Relaxed structures: Fddd InOF(100) on I-42d CuGaSe2(110)

2 cells of InOF(100) on 2 of CuGaSe2(110), with [01-1] along [1-11]; the film is strained by +2.9% and −1.0% in the plane and −0.8% along its normal. The learned potential PET-MAD placed the film on the substrate, for up to three pairs of terminations. DFT then relaxed up to 6 Å on each side of the interface, with the rest of the substrate held and the rest of the film rigid, and the same atoms of each slab alone.

The interface (24 Cu, 44 F, 24 Ga, 44 In, 44 O and 48 Se atoms), relaxed in r2SCAN+rVV10:
228
Lattice="6.7912 0 0 2.4254 12.8617 0 0 0 57.6" pbc="T T F"
Se 3.39 2.473 7.144
Se 7.999 8.904 7.144
Se 5.645 5.7 7.486
Se 3.462 12.131 7.486
Ga 3.076 0.388 8.064
Cu 5.298 3.41 8.09
Ga 7.685 6.819 8.064
Cu 3.115 9.841 8.09
Cu 2.5 3.028 9.286
Cu 7.108 9.459 9.286
Ga 6.724 0.004 9.483
Se 6.889 2.422 9.498
Se 2.306 5.522 9.494
Ga 4.541 6.434 9.483
Se 4.706 8.853 9.498
Se 6.915 11.953 9.494
Se 3.437 2.401 11.43
Cu 7.997 6.423 11.439
Se 8.046 8.832 11.43
Cu 5.814 12.854 11.439
Ga 5.724 3.226 11.454
Se 5.72 5.647 11.474
Ga 3.541 9.657 11.454
Se 3.537 12.078 11.474
Cu 0 0 13.433
Se 6.813 2.399 13.448
Ga 2.304 3.215 13.433
Se 2.343 5.639 13.417
Cu 4.608 6.431 13.433
Se 4.63 8.83 13.448
Ga 6.912 9.646 13.433
Se 6.952 12.07 13.417
Ga 3.396 0 15.411
Se 3.435 2.424 15.426
Cu 5.7 3.215 15.411
Se 5.721 5.615 15.395
Ga 1.213 6.431 15.411
Se 8.043 8.855 15.426
Cu 3.517 9.646 15.411
Se 3.538 12.045 15.395
Ga 0 0 17.388
Se 6.831 2.424 17.373
Cu 2.304 3.215 17.388
Se 2.326 5.615 17.404
Ga 4.608 6.431 17.388
Se 4.647 8.855 17.373
Cu 6.912 9.646 17.388
Se 6.934 12.045 17.404
Cu 3.396 0 19.366
Se 3.417 2.399 19.351
Ga 5.7 3.215 19.366
Se 5.739 5.639 19.382
Cu 1.213 6.431 19.366
Se 8.025 8.83 19.351
Ga 3.517 9.646 19.366
Se 3.556 12.07 19.382
Cu 0 0 21.344
Ga 2.304 3.215 21.344
Se 2.343 5.639 21.329
Cu 4.608 6.431 21.344
Ga 6.912 9.646 21.344
Se 6.952 12.07 21.329
Se 6.813 2.399 21.359
Se 4.63 8.83 21.359
Ga 3.396 0 23.322
Se 3.435 2.424 23.337
Cu 5.7 3.215 23.322
Se 5.721 5.615 23.307
Ga 1.213 6.431 23.322
Se 8.043 8.855 23.337
Cu 3.517 9.646 23.322
Se 3.538 12.045 23.307
Se 6.81 2.435 25.25
Cu 2.248 3.25 25.209
Se 4.709 8.849 25.222
Ga 0.066 0.014 25.318
Se 2.277 5.628 25.336
Ga 4.584 6.436 25.314
Se 7.006 12.042 25.331
Cu 6.985 9.635 25.379
Se 3.375 2.355 27.101
Ga 5.622 3.219 27.217
Ga 3.556 9.627 27.208
Se 3.778 12.047 27.21
Cu 7.879 6.42 27.257
Se 5.569 5.635 27.393
Se 8.114 8.819 27.354
Cu 6.081 12.823 27.434
Cu 6.643 0.199 28.672
Ga 2.028 3.493 28.762
Se 5.026 8.778 28.889
Se 6.727 2.476 29.209
Cu 4.284 6.471 29.328
Se 7.228 11.809 29.348
Se 1.937 5.816 29.429
Ga 7.537 9.429 29.72
F 3.287 2.943 30.019
F 2.441 9.101 30.517
O 6.815 8.551 31.271
In 6.814 6.267 31.368
In 4.54 8.835 31.432
O 4.732 6.644 31.457
O 3.151 0.43 31.628
O 5.467 1.969 31.713
In 7.596 12.737 31.744
In 3.508 2.475 32.015
F 2.965 4.479 32.243
F 4.42 10.773 32.212
F 6.818 4.349 32.262
F 8.108 10.762 32.33
O 7.961 6.72 33.126
O 6.729 0.198 33.229
In 3.436 6.281 33.19
O 3.341 8.431 33.172
In 7.937 8.859 33.162
In 4.48 12.69 33.214
In 6.662 2.441 33.29
O 1.979 2.075 33.405
F 5.916 9.187 33.918
F 4.545 2.982 34.03
F 6.597 12.317 33.994
F 5.328 5.904 34.112
In 7.296 5.704 34.92
In 3.992 9.507 34.92
O 7.263 3.553 34.994
O 2.683 5.306 34.976
O 8.569 9.884 34.96
O 3.947 11.667 34.982
In 8.535 12.046 34.973
In 2.621 3.138 35.105
F 6.078 1.21 35.732
F 3.992 7.599 35.824
F 7.265 7.626 35.791
F 2.822 1.157 35.87
In 6.156 3.103 36.73
O 3.954 3.508 36.707
O 6.111 5.268 36.706
In 3.907 5.674 36.729
In 7.369 9.533 36.73
O 5.166 9.938 36.707
O 7.323 11.699 36.706
In 5.12 12.105 36.729
F 1.334 2.777 37.585
F 1.937 5.986 37.586
F 2.546 9.208 37.585
F 3.15 12.417 37.586
In 3.301 2.459 38.444
In 6.761 6.317 38.445
In 4.514 8.89 38.444
In 7.974 12.748 38.445
O 3.344 0.295 38.466
O 5.506 2.049 38.468
O 4.557 6.726 38.466
O 6.719 8.48 38.468
F 3.34 4.388 39.334
F 6.729 4.387 39.332
F 4.552 10.819 39.334
F 7.942 10.818 39.332
O 6.743 0.292 40.201
O 2.109 2.053 40.2
In 6.697 2.458 40.223
In 3.367 6.318 40.224
O 7.956 6.723 40.201
O 3.321 8.483 40.2
In 7.909 8.889 40.223
In 4.579 12.749 40.224
F 4.727 2.771 41.08
F 5.335 5.993 41.079
F 5.939 9.201 41.08
F 6.548 12.424 41.079
In 2.759 3.101 41.939
In 7.303 5.675 41.938
In 3.972 9.532 41.939
In 8.516 12.105 41.938
O 7.346 3.511 41.96
O 2.717 5.265 41.962
O 8.559 9.942 41.96
O 3.93 11.696 41.962
F 2.727 1.171 42.826
F 6.129 1.173 42.828
F 3.94 7.602 42.826
F 7.341 7.604 42.828
In 6.156 3.103 43.718
O 3.954 3.508 43.695
O 6.111 5.268 43.694
In 3.907 5.674 43.717
In 7.369 9.533 43.718
O 5.166 9.938 43.695
O 7.323 11.699 43.694
In 5.12 12.105 43.717
F 1.337 2.754 44.512
F 2.549 9.184 44.512
F 1.954 5.94 44.617
F 3.167 12.371 44.617
In 3.274 2.378 45.33
In 4.487 8.809 45.33
O 3.347 0.235 45.454
O 5.468 2.053 45.483
In 6.772 6.308 45.458
O 4.56 6.665 45.454
O 6.68 8.483 45.483
In 7.985 12.739 45.458
F 6.74 4.335 46.246
F 7.953 10.765 46.246
F 3.396 4.283 46.444
F 4.609 10.714 46.444
O 2.132 2.018 47.115
O 3.345 8.449 47.115
O 6.742 0.331 47.2
O 7.954 6.762 47.2
In 6.616 2.466 47.297
In 3.412 6.346 47.251
In 7.829 8.897 47.297
In 4.624 12.777 47.251
F 5.404 5.965 47.996
F 6.617 12.396 47.996
F 4.697 2.648 48.337
F 5.91 9.079 48.337
In 2.778 3.425 48.498
In 3.99 9.856 48.498
O 0.682 3.536 48.867
In 7.326 5.62 48.922
O 1.895 9.967 48.867
In 8.539 12.051 48.922
O 2.744 5.395 48.971
O 3.957 11.826 48.971
F 5.731 0.348 50.446
F 6.944 6.779 50.446

The strained slab of Fddd InOF(100) alone (44 F, 44 In and 44 O atoms), relaxed in r2SCAN+rVV10:
132
Lattice="6.7912 0 0 2.4254 12.8617 0 0 0 33.6" pbc="T T F"
F 2.413 3.133 6.587
F 3.629 9.566 6.586
O 3.222 0.236 8.097
In 3.389 2.396 8.097
O 4.435 6.667 8.097
In 4.602 8.827 8.097
O 5.431 1.937 8.224
O 6.645 8.368 8.224
In 6.386 6.312 8.578
In 7.598 12.743 8.578
F 6.936 4.33 8.659
F 8.149 10.76 8.658
F 3.389 4.26 9.174
F 4.601 10.692 9.174
O 2.062 2.043 9.806
In 6.705 2.491 9.787
In 3.326 6.289 9.812
O 3.274 8.474 9.806
In 7.918 8.922 9.788
In 4.538 12.72 9.813
O 6.779 0.236 9.899
O 7.992 6.667 9.899
F 5.463 5.881 10.592
F 6.676 12.314 10.593
F 4.812 2.725 10.85
F 6.025 9.156 10.85
In 2.799 3.103 11.508
In 4.012 9.534 11.508
O 7.376 3.511 11.572
O 2.775 5.274 11.611
O 8.589 9.942 11.572
O 3.988 11.705 11.612
In 7.417 5.657 11.688
In 8.629 12.088 11.688
F 2.825 1.151 12.404
F 4.036 7.582 12.404
F 6.179 1.15 12.536
F 7.393 7.58 12.537
In 6.16 3.1 13.348
O 3.957 3.506 13.325
O 6.114 5.266 13.324
In 3.911 5.672 13.347
In 7.372 9.531 13.348
O 5.17 9.936 13.325
O 7.327 11.697 13.324
In 5.124 12.103 13.347
F 1.337 2.775 14.203
F 1.941 5.984 14.204
F 2.55 9.206 14.203
F 3.154 12.415 14.204
O 3.348 0.293 15.084
O 5.51 2.047 15.086
In 3.305 2.457 15.062
In 6.765 6.315 15.063
O 4.561 6.724 15.084
O 6.723 8.478 15.086
In 4.518 8.888 15.062
In 7.978 12.746 15.063
F 6.733 4.385 15.95
F 7.946 10.816 15.95
F 3.343 4.386 15.952
F 4.556 10.817 15.952
O 6.747 0.29 16.819
O 2.112 2.051 16.818
In 6.7 2.456 16.841
In 3.37 6.316 16.842
O 7.959 6.721 16.819
O 3.325 8.482 16.818
In 7.913 8.887 16.841
In 4.583 12.747 16.842
F 4.73 2.769 17.698
F 5.339 5.991 17.697
F 5.943 9.199 17.698
F 6.552 12.421 17.697
In 2.763 3.099 18.557
O 7.35 3.509 18.578
O 2.721 5.263 18.58
In 7.307 5.673 18.556
In 3.976 9.53 18.557
O 8.563 9.94 18.578
O 3.933 11.694 18.58
In 8.52 12.103 18.556
F 2.731 1.169 19.444
F 6.133 1.171 19.446
F 3.944 7.6 19.444
F 7.345 7.602 19.446
In 6.16 3.1 20.336
O 3.957 3.506 20.313
O 6.114 5.266 20.312
In 3.911 5.672 20.335
In 7.372 9.531 20.336
O 5.17 9.936 20.313
O 7.327 11.697 20.312
In 5.124 12.103 20.335
F 1.34 2.752 21.13
F 2.553 9.182 21.13
F 1.958 5.938 21.235
F 3.171 12.369 21.235
In 3.277 2.376 21.948
In 4.49 8.807 21.948
O 3.351 0.233 22.072
O 5.471 2.051 22.101
In 6.776 6.306 22.076
O 4.563 6.663 22.072
O 6.684 8.481 22.101
In 7.989 12.737 22.076
F 6.744 4.332 22.864
F 7.957 10.763 22.864
F 3.4 4.281 23.062
F 4.612 10.712 23.062
O 2.136 2.016 23.733
O 3.349 8.447 23.733
O 6.745 0.329 23.818
O 7.958 6.76 23.818
In 6.62 2.464 23.915
In 3.415 6.344 23.869
In 7.833 8.895 23.915
In 4.628 12.775 23.869
F 5.408 5.963 24.614
F 6.62 12.394 24.614
F 4.701 2.646 24.955
F 5.913 9.077 24.955
In 2.781 3.423 25.116
In 3.994 9.854 25.116
O 0.686 3.534 25.485
In 7.33 5.618 25.54
O 1.898 9.965 25.485
In 8.543 12.049 25.54
O 2.748 5.393 25.589
O 3.961 11.824 25.589
F 5.735 0.346 27.064
F 6.948 6.777 27.064
